Relaxed crystal structures

Mo3SeCl7 (P3m1), relaxed in rev-vdW-DF2:
{"group": "P3m1", "cell": {"a": 6.657, "c": 6.349}, "sites": [["Mo", "3d", 0.1377, 0.8623, 0], ["Se", "1a", 0, 0, 0.2977], ["Cl", "1b", "1/3", "2/3", 0.794], ["Cl", "3d", 0.5017, 0.4983, 0.2067], ["Cl", "3d", 0.8343, 0.1657, 0.7459]]}

MoSI (F-43m), relaxed in rev-vdW-DF2:
{"group": "F-43m", "cell": {"a": 10.362}, "sites": [["Mo", "16e", 0.095, 0.095, 0.095], ["S", "16e", 0.8715, 0.8715, 0.8715], ["I", "16e", 0.3743, 0.3743, 0.3743]]}

CsMo2Br7 (Fmm2), relaxed in rev-vdW-DF2:
{"group": "Fmm2", "cell": {"a": 7.566, "b": 10.928, "c": 14.034}, "sites": [["Mo", "8c", 0, 0.1075, 0], ["Cs", "4a", 0, 0, 0.6842], ["Br", "4a", 0, 0, 0.1689], ["Br", "8d", 0.2706, 0, 0.9272], ["Br", "8b", 0.25, 0.25, 0.0855], ["Br", "8c", 0, 0.2378, 0.8523]]}

MoSeI (F-43m), relaxed in rev-vdW-DF2:
{"group": "F-43m", "cell": {"a": 10.511}, "sites": [["Mo", "16e", 0.0957, 0.0957, 0.0957], ["Se", "16e", 0.8656, 0.8656, 0.8656], ["I", "16e", 0.373, 0.373, 0.373]]}

MoTeI (F-43m), relaxed in rev-vdW-DF2:
{"group": "F-43m", "cell": {"a": 10.881}, "sites": [["Mo", "16e", 0.0974, 0.0974, 0.0974], ["Te", "16e", 0.8617, 0.8617, 0.8617], ["I", "16e", 0.3699, 0.3699, 0.3699]]}

ScMoBe4 (P-6m2), relaxed in rev-vdW-DF2:
{"group": "P-6m2", "cell": {"a": 4.642, "c": 7.337}, "sites": [["Mo", "2h", "1/3", "2/3", 0.1808], ["Sc", "2i", "2/3", "1/3", 0.3086], ["Be", "2g", 0, 0, 0.2533], ["Be", "3j", 0.8352, 0.1648, 0], ["Be", "3k", 0.1745, 0.8255, 0.5]]}

ScBe2 (P63/mmc), relaxed in rev-vdW-DF2:
{"group": "P6_3/mmc", "cell": {"a": 4.825, "c": 7.538}, "sites": [["Sc", "4f", "1/3", "2/3", 0.0543], ["Be", "2a", 0, 0, 0], ["Be", "6h", 0.8388, 0.6776, 0.25]]}

PaMoBe4 (P-6m2), relaxed in rev-vdW-DF2:
{"group": "P-6m2", "cell": {"a": 4.719, "c": 7.786}, "sites": [["Mo", "2h", "1/3", "2/3", 0.1851], ["Pa", "2i", "2/3", "1/3", 0.3205], ["Be", "2g", 0, 0, 0.2353], ["Be", "3j", 0.8363, 0.1637, 0], ["Be", "3k", 0.1751, 0.8249, 0.5]]}

KMoCl4 (C2), relaxed in rev-vdW-DF2:
{"group": "C2", "cell": {"a": 20.208, "b": 6.516, "c": 6.202, "beta": 131.9}, "sites": [["Mo", "4c", 0.045, 0, 0.2505], ["K", "4c", 0.1829, 0.3165, 1.0854], ["Cl", "2a", 0, 0.3371, 0], ["Cl", "4c", 0.105, 0.8498, 0.0488], ["Cl", "2b", 0, 0.1739, 0.5], ["Cl", "4c", 0.1023, 0.6971, 0.5392], ["Cl", "4c", 0.1884, 0.1733, 0.5929]]}

K2Mo2Br5Cl3 (C2), relaxed in rev-vdW-DF2:
{"group": "C2", "cell": {"a": 21.056, "b": 6.794, "c": 6.458, "beta": 132.58}, "sites": [["Mo", "4c", 0.0438, 0, 0.2428], ["K", "4c", 0.1899, 0.2815, 0.1078], ["Cl", "2a", 0, 0.324, 0], ["Cl", "4c", 0.1015, 0.8553, 0.0499], ["Br", "2b", 0, 0.1812, 0.5], ["Br", "4c", 0.0999, 0.6901, 0.5381], ["Br", "4c", 0.194, 0.1719, 0.6084]]}

K2Mo2Br5Cl3 (C2), relaxed in r2SCAN:
{"group": "C2", "cell": {"a": 20.998, "b": 6.809, "c": 6.758, "beta": 131.05}, "sites": [["Mo", "4c", 0.0515, 0, 0.2774], ["K", "4c", 0.1856, 0.2843, 0.0923], ["Cl", "2a", 0, 0.2995, 0], ["Cl", "4c", 0.092, 0.8605, 0.0413], ["Br", "2b", 0, 0.1797, 0.5], ["Br", "4c", 0.1085, 0.698, 0.5676], ["Br", "4c", 0.1965, 0.1723, 0.6068]]}

SrMoCl4 (P4/mmm), relaxed in rev-vdW-DF2:
{"group": "P4/mmm", "cell": {"a": 6.914, "c": 6.832}, "sites": [["Mo", "2g", 0, 0, 0.155], ["Sr", "2e", 0, 0.5, 0.5], ["Cl", "8r", 0.2433, 0.2433, 0.243]]}

TlMoBr4 (C2), relaxed in rev-vdW-DF2:
{"group": "C2", "cell": {"a": 21.921, "b": 6.862, "c": 6.595, "beta": 134.4}, "sites": [["Mo", "4c", 0.0423, 0, 0.2451], ["Tl", "4c", 0.2037, 0.2684, 0.1467], ["Br", "2a", 0, 0.34, 0], ["Br", "4c", 0.1079, 0.8404, 0.0757], ["Br", "2b", 0, 0.1766, 0.5], ["Br", "4c", 0.099, 0.6949, 0.5541], ["Br", "4c", 0.1912, 0.1712, 0.6306]]}
